Relaxed structures: Fm-3m Al(111) on I4122 CdAs2(110)

8 cells of Al(111) on 2 of CdAs2(110), with [1-21] along [001]; the film is strained by +0.5% and −3.5% in the plane and +1.5% along its normal. The learned potential PET-MAD placed the film on the substrate, for up to three pairs of terminations. DFT then relaxed up to 6 Å on each side of the interface, with the rest of the substrate held and the rest of the film rigid, and the same atoms of each slab alone.

The interface (48 Al, 32 As and 16 Cd atoms), relaxed in r2SCAN+rVV10:
96
Lattice="4.7008 0 0 0 11.3092 0 0 0 50.4" pbc="T T F"
Cd 0.021 11.258 7.448
As 0.635 4.64 8.787
As 4.064 6.673 8.783
As 1.862 1.122 8.915
As 2.836 10.188 8.929
Cd 3.63 2.998 9.962
Cd 1.07 8.304 9.969
As 0.577 1.075 10.991
As 1.734 4.602 10.956
As 2.966 6.702 10.957
As 4.131 10.235 11.001
Cd 2.35 0 12.735
Cd 0 5.655 12.735
As 4.113 1.071 14.491
As 2.938 4.583 14.491
As 1.763 6.726 14.491
As 0.588 10.238 14.491
Cd 1.175 2.827 15.563
Cd 3.526 8.482 15.563
As 2.938 1.071 16.634
As 4.113 4.583 16.634
As 0.588 6.726 16.634
As 1.763 10.238 16.634
Cd 0 0 18.39
Cd 2.35 5.655 18.39
As 1.763 1.071 20.146
As 0.588 4.583 20.146
As 4.113 6.726 20.146
As 2.938 10.238 20.146
Cd 3.526 2.827 21.217
Cd 1.175 8.482 21.217
As 0.588 1.071 22.289
As 1.763 4.583 22.289
As 2.938 6.726 22.289
As 4.113 10.238 22.289
Cd 4.676 5.603 23.975
Cd 2.364 0.035 24.101
As 1.782 6.768 25.586
As 2.877 4.574 25.687
As 4.096 1.121 25.97
As 0.596 10.328 25.958
Cd 3.399 8.635 26.805
Cd 1.237 2.795 26.98
As 0.479 6.81 27.647
As 4.112 4.635 27.798
As 1.771 10.27 28.15
As 2.945 1.077 28.176
Cd 2.362 6.047 29.222
Al 3.689 0.657 30.826
Al 1.33 10.5 30.888
Al 1.334 1.983 31.27
Al 3.688 3.417 31.297
Al 1.369 7.747 31.332
Al 3.702 9.151 31.264
Al 1.324 4.767 31.414
Al 3.778 6.304 31.437
Al 0.6 0.586 33.526
Al 2.953 10.542 33.517
Al 2.962 1.985 33.57
Al 0.6 3.391 33.647
Al 2.961 4.839 33.642
Al 2.961 7.72 33.622
Al 0.613 9.152 33.592
Al 0.635 6.281 33.66
Al 2.229 0.616 35.928
Al 4.579 2.03 35.928
Al 2.229 3.443 35.928
Al 4.579 4.857 35.928
Al 2.229 6.271 35.928
Al 4.579 7.684 35.928
Al 2.229 9.098 35.928
Al 4.579 10.512 35.928
Al 3.796 0.616 38.258
Al 1.446 2.03 38.258
Al 3.796 3.443 38.258
Al 1.446 4.857 38.258
Al 3.796 6.271 38.258
Al 1.446 7.684 38.258
Al 3.796 9.098 38.258
Al 1.446 10.512 38.258
Al 0.697 0.612 40.582
Al 3.047 2.025 40.582
Al 0.697 3.439 40.582
Al 3.047 4.853 40.582
Al 0.697 6.266 40.582
Al 3.047 7.68 40.582
Al 0.697 9.094 40.582
Al 3.047 10.507 40.582
Al 2.281 0.605 42.924
Al 4.632 2.018 42.924
Al 2.281 3.432 42.924
Al 4.632 4.846 42.924
Al 2.281 6.259 42.924
Al 4.632 7.673 42.924
Al 2.281 9.086 42.924
Al 4.632 10.5 42.924

The slab of I4122 CdAs2(110) alone (32 As and 16 Cd atoms), relaxed in r2SCAN+rVV10:
48
Lattice="4.7008 0 0 0 11.3092 0 0 0 35.84" pbc="T T F"
Cd 0.021 11.258 6.966
As 0.635 4.64 8.305
As 4.064 6.673 8.301
As 1.862 1.122 8.433
As 2.836 10.188 8.447
Cd 3.63 2.998 9.48
Cd 1.07 8.304 9.488
As 0.577 1.075 10.509
As 1.734 4.602 10.475
As 2.966 6.702 10.475
As 4.131 10.235 10.519
Cd 2.35 0 12.254
Cd 0 5.655 12.254
As 4.113 1.071 14.01
As 2.938 4.583 14.01
As 1.763 6.726 14.01
As 0.588 10.238 14.01
Cd 1.175 2.827 15.081
Cd 3.526 8.482 15.081
As 2.938 1.071 16.152
As 4.113 4.583 16.152
As 0.588 6.726 16.152
As 1.763 10.238 16.152
Cd 0 0 17.908
Cd 2.35 5.655 17.908
As 1.763 1.071 19.664
As 0.588 4.583 19.664
As 4.113 6.726 19.664
As 2.938 10.238 19.664
Cd 3.526 2.827 20.736
Cd 1.175 8.482 20.736
As 0.588 1.071 21.807
As 1.763 4.583 21.807
As 2.938 6.726 21.807
As 4.113 10.238 21.807
Cd 2.35 -0.001 23.55
Cd 0 5.655 23.561
As 4.068 1.052 25.325
As 2.914 4.558 25.301
As 1.786 6.755 25.3
As 0.633 10.258 25.325
Cd 1.333 2.546 26.303
Cd 3.368 8.765 26.306
As 4.274 4.493 27.361
As 0.426 6.818 27.362
As 3.043 0.999 27.555
As 1.657 10.313 27.556
Cd 2.35 5.654 28.56

The strained slab of Fm-3m Al(111) alone (48 Al atoms), relaxed in r2SCAN+rVV10:
48
Lattice="4.7008 0 0 0 11.3092 0 0 0 25.6" pbc="T T F"
Al 3.699 0.603 6.97
Al 1.348 2.017 6.97
Al 3.699 3.43 6.97
Al 1.348 4.844 6.97
Al 3.699 6.257 6.97
Al 1.348 7.671 6.97
Al 3.699 9.085 6.97
Al 1.348 10.498 6.97
Al 0.585 0.599 9.311
Al 2.935 2.013 9.311
Al 0.585 3.426 9.311
Al 2.935 4.84 9.311
Al 0.585 6.254 9.311
Al 2.935 7.667 9.311
Al 0.585 9.081 9.311
Al 2.935 10.495 9.311
Al 2.18 0.6 11.634
Al 4.53 2.013 11.634
Al 2.18 3.427 11.634
Al 4.53 4.84 11.634
Al 2.18 6.254 11.634
Al 4.53 7.668 11.634
Al 2.18 9.081 11.634
Al 4.53 10.495 11.634
Al 3.747 0.6 13.964
Al 1.396 2.013 13.964
Al 3.747 3.427 13.964
Al 1.396 4.84 13.964
Al 3.747 6.254 13.964
Al 1.396 7.668 13.964
Al 3.747 9.081 13.964
Al 1.396 10.495 13.964
Al 0.647 0.595 16.288
Al 2.998 2.009 16.288
Al 0.647 3.423 16.288
Al 2.998 4.836 16.288
Al 0.647 6.25 16.288
Al 2.998 7.663 16.288
Al 0.647 9.077 16.288
Al 2.998 10.491 16.288
Al 2.232 0.588 18.63
Al 4.583 2.002 18.63
Al 2.232 3.415 18.63
Al 4.583 4.829 18.63
Al 2.232 6.243 18.63
Al 4.583 7.656 18.63
Al 2.232 9.07 18.63
Al 4.583 10.484 18.63
